Relaxed surfaces of CsGdZnSe3 (Cmcm)

Miller indices refer to the conventional cell with roughly a = 4.2 Å, b = 15.8 Å, c = 11.0 Å. A slab's termination, or an adsorbate's site, needn't be the most stable one. Unless it was free, the lattice is the bulk crystal's, which may come from another functional.

A (010) slab (8 Cs, 8 Gd, 24 Se and 8 Zn atoms), relaxed in r2SCAN+rVV10:
48
Lattice="8.3173 0 0 0 10.9981 0 0 0 32.442" pbc="T T F"
Cs 0 2.75 8.529
Cs 4.159 2.75 8.529
Se 2.079 0.694 10.401
Se 6.238 0.694 10.401
Se 2.079 4.805 10.401
Se 6.238 4.805 10.401
Se 0 8.249 11.359
Se 4.159 8.249 11.359
Zn 2.079 2.75 11.714
Zn 6.238 2.75 11.714
Gd 0 5.546 12.288
Gd 4.159 5.546 12.288
Gd 0 10.951 12.288
Gd 4.159 10.951 12.288
Zn 2.079 8.249 12.832
Zn 6.238 8.249 12.832
Se 0 2.75 13.156
Se 4.159 2.75 13.156
Se 2.079 6.183 14.156
Se 6.238 6.183 14.156
Se 2.079 10.314 14.156
Se 6.238 10.314 14.156
Cs 2.079 2.75 16.093
Cs 6.238 2.75 16.093
Cs 0 8.249 16.349
Cs 4.159 8.249 16.349
Se 0 0.684 18.286
Se 4.159 0.684 18.286
Se 0 4.815 18.286
Se 4.159 4.815 18.286
Se 2.079 8.249 19.286
Se 6.238 8.249 19.286
Zn 0 2.75 19.61
Zn 4.159 2.75 19.61
Gd 2.079 0.047 20.154
Gd 6.238 0.047 20.154
Gd 2.079 5.452 20.154
Gd 6.238 5.452 20.154
Zn 0 8.249 20.728
Zn 4.159 8.249 20.728
Se 2.079 2.75 21.083
Se 6.238 2.75 21.083
Se 0 6.193 22.041
Se 4.159 6.193 22.041
Se 0 10.304 22.041
Se 4.159 10.304 22.041
Cs 2.079 8.249 23.913
Cs 6.238 8.249 23.913

A (010) slab (8 Cs, 8 Gd, 24 Se and 8 Zn atoms), relaxed in r2SCAN+rVV10:
48
Lattice="8.3173 0 0 0 10.9981 0 0 0 31.8612" pbc="T T F"
Cs 0.001 8.249 8.606
Cs 4.159 8.249 8.606
Se 0 0.576 10.075
Se 4.159 0.576 10.075
Se 0 4.923 10.075
Se 4.159 4.923 10.075
Zn 0 2.75 11.135
Zn 4.158 2.75 11.135
Se 2.079 8.249 11.244
Se 6.238 8.249 11.244
Gd 2.079 0.031 12
Gd 6.238 0.031 12
Gd 2.079 5.468 12
Gd 6.238 5.468 12
Se 2.08 2.75 12.737
Se 6.238 2.75 12.737
Zn 0 8.249 12.762
Zn 4.159 8.249 12.762
Se 0 6.146 13.928
Se 4.159 6.146 13.928
Se 0 10.351 13.928
Se 4.159 10.351 13.928
Cs 0 2.75 15.716
Cs 4.159 2.75 15.716
Cs 2.079 8.249 16.145
Cs 6.238 8.249 16.145
Se 2.079 0.647 17.934
Se 6.238 0.647 17.934
Se 2.079 4.852 17.934
Se 6.238 4.852 17.934
Zn 2.079 2.75 19.099
Zn 6.238 2.75 19.099
Se 0 8.249 19.124
Se 4.158 8.249 19.124
Gd 0 5.53 19.861
Gd 4.159 5.53 19.861
Gd 0 10.967 19.861
Gd 4.159 10.967 19.861
Se 0 2.75 20.617
Se 4.159 2.75 20.617
Zn 2.08 8.249 20.726
Zn 6.238 8.249 20.726
Se 2.079 6.075 21.786
Se 6.238 6.075 21.786
Se 2.079 10.422 21.786
Se 6.238 10.422 21.786
Cs 2.079 2.75 23.255
Cs 6.237 2.75 23.255

A (130) slab (8 Cs, 8 Gd, 24 Se and 8 Zn atoms), relaxed in r2SCAN+rVV10:
48
Lattice="10.0547 0 0 0 10.9981 0 0 0 28.6298" pbc="T T F"
Cs 1.926 8.248 8.627
Zn 5.915 8.248 8.7
Se 4.971 6.132 8.838
Se 4.971 10.365 8.838
Se 8.381 8.248 9.004
Gd 7.569 5.509 9.694
Gd 7.569 10.987 9.694
Cs 3.366 2.749 9.788
Se 0.325 0.617 9.86
Se 7.064 2.749 9.881
Se 0.325 4.882 9.86
Zn 9.456 2.749 10.57
Zn 8.527 8.248 11.529
Cs 4.462 8.248 12.03
Se 0.911 8.248 12.167
Se 7.509 6.19 12.374
Se 7.509 10.307 12.374
Gd 0.288 0.021 12.686
Gd 0.288 5.477 12.686
Se 3.038 0.67 13.121
Se 3.038 4.828 13.121
Se 9.662 2.749 13.193
Cs 6.035 2.749 13.3
Zn 2.057 2.749 13.89
Zn 1.054 8.248 14.739
Cs 7.131 8.248 15.33
Se 3.503 8.248 15.437
Se 0.072 6.17 15.509
Se 0.072 10.327 15.509
Gd 2.823 5.52 15.944
Gd 2.823 10.976 15.944
Se 5.656 0.691 16.256
Se 5.656 4.808 16.256
Se 2.2 2.749 16.463
Cs 8.703 2.749 16.6
Zn 4.638 2.749 17.101
Zn 3.71 8.248 18.06
Se 6.101 8.248 18.749
Se 2.785 6.116 18.77
Cs 9.799 8.248 18.842
Se 2.786 10.381 18.77
Gd 5.596 0.01 18.936
Gd 5.596 5.488 18.936
Se 4.785 2.749 19.626
Se 8.194 0.633 19.792
Se 8.194 4.866 19.792
Zn 7.251 2.749 19.93
Cs 1.185 2.749 20.003

A (011) slab (12 Cs, 12 Gd, 36 Se and 12 Zn atoms), relaxed in r2SCAN+rVV10:
72
Lattice="8.3173 0 0 4.1586 19.2276 0 0 0 30.6462" pbc="T T F"
Zn 4.159 8.566 8.55
Zn 8.317 8.566 8.55
Se 2.079 7.366 8.804
Se 6.238 7.366 8.804
Se 4.159 10.832 9.225
Se 8.317 10.832 9.225
Se 2.079 1.924 10.278
Se 6.238 1.924 10.278
Cs 4.158 4.983 10.744
Cs 8.317 4.983 10.744
Gd 6.238 9.637 10.801
Gd 10.397 9.637 10.801
Gd 4.159 19.198 10.921
Gd 8.317 19.198 10.921
Cs 4.159 14.444 11.02
Cs 8.317 14.444 11.02
Se 6.238 17.334 11.103
Se 10.397 17.334 11.103
Se 4.159 8.437 12.441
Se 8.318 8.437 12.441
Se 6.238 11.905 12.58
Se 10.397 11.905 12.58
Zn 2.079 2.112 12.677
Zn 6.238 2.112 12.677
Zn 4.159 10.66 13.416
Zn 8.317 10.66 13.416
Se 4.159 0.873 13.573
Se 8.317 0.873 13.573
Se 2.079 4.314 13.695
Se 6.238 4.314 13.695
Se 4.159 14.694 14.802
Se 8.317 14.694 14.802
Cs 6.238 17.669 15.206
Cs 10.397 17.669 15.206
Gd 4.159 3.145 15.323
Gd 8.317 3.145 15.323
Gd 6.238 12.759 15.323
Gd 10.397 12.759 15.323
Cs 2.079 7.85 15.44
Cs 6.238 7.85 15.44
Se 4.159 10.825 15.844
Se 8.317 10.825 15.844
Se 2.079 1.977 16.952
Se 6.238 1.977 16.952
Se 4.159 5.418 17.073
Se 8.317 5.418 17.073
Zn 4.158 14.858 17.23
Zn 8.317 14.858 17.23
Zn 2.079 4.179 17.969
Zn 6.238 4.179 17.969
Se 6.238 13.614 18.066
Se 10.396 13.614 18.066
Se 4.158 17.081 18.205
Se 8.317 17.081 18.205
Se 2.079 8.184 19.543
Se 6.238 8.184 19.543
Cs 4.159 11.075 19.626
Cs 8.317 11.075 19.626
Gd 4.158 6.321 19.725
Gd 8.317 6.321 19.725
Gd 6.238 15.881 19.845
Gd 10.396 15.881 19.845
Cs 4.159 1.308 19.902
Cs 8.318 1.308 19.902
Se 2.079 4.367 20.368
Se 6.238 4.367 20.368
Se 4.158 14.687 21.421
Se 8.317 14.687 21.421
Se 6.238 18.152 21.842
Se 10.396 18.152 21.842
Zn 4.158 16.953 22.096
Zn 8.317 16.953 22.096

A (110) slab (8 Cs, 8 Gd, 24 Se and 8 Zn atoms), relaxed in r2SCAN+rVV10:
48
Lattice="8.1553 0 0 0 10.9981 0 0 0 32.1375" pbc="T T F"
Se 5.893 6.081 8.385
Se 5.893 10.415 8.385
Zn 6.696 8.248 8.581
Cs 4.134 2.749 8.733
Se 0.703 8.248 9.911
Se 7.371 2.749 10.211
Gd 7.885 5.53 10.218
Gd 7.885 10.966 10.218
Cs 4.051 8.248 10.925
Se 2.285 0.649 11.47
Se 2.285 4.85 11.47
Zn 1.106 2.749 11.811
Zn 8.015 8.248 12.282
Se 6.763 6.184 12.663
Se 6.763 10.313 12.663
Cs 4.974 2.749 12.963
Se 1.869 8.248 13.841
Gd 1.093 0.018 14.053
Gd 1.093 5.481 14.053
Se 0.26 2.749 14.263
Cs 5.213 8.248 15.167
Se 3.419 0.665 15.596
Se 3.419 4.834 15.596
Zn 2.207 2.749 15.909
Zn 0.973 8.248 16.228
Se 7.917 6.164 16.542
Se 7.917 10.333 16.542
Cs 6.123 2.749 16.971
Se 2.921 8.248 17.875
Gd 2.088 5.517 18.084
Gd 2.088 10.98 18.084
Se 1.312 2.749 18.297
Cs 6.363 8.249 19.175
Se 4.573 0.685 19.474
Se 4.573 4.813 19.474
Zn 3.321 2.749 19.856
Zn 2.075 8.248 20.326
Se 0.896 6.148 20.667
Se 0.896 10.349 20.667
Cs 7.286 2.749 21.212
Gd 3.451 0.031 21.92
Gd 3.451 5.467 21.92
Se 3.965 8.248 21.927
Se 2.478 2.749 22.227
Cs 7.202 8.248 23.404
Zn 4.64 2.749 23.556
Se 5.443 0.582 23.753
Se 5.444 4.916 23.752
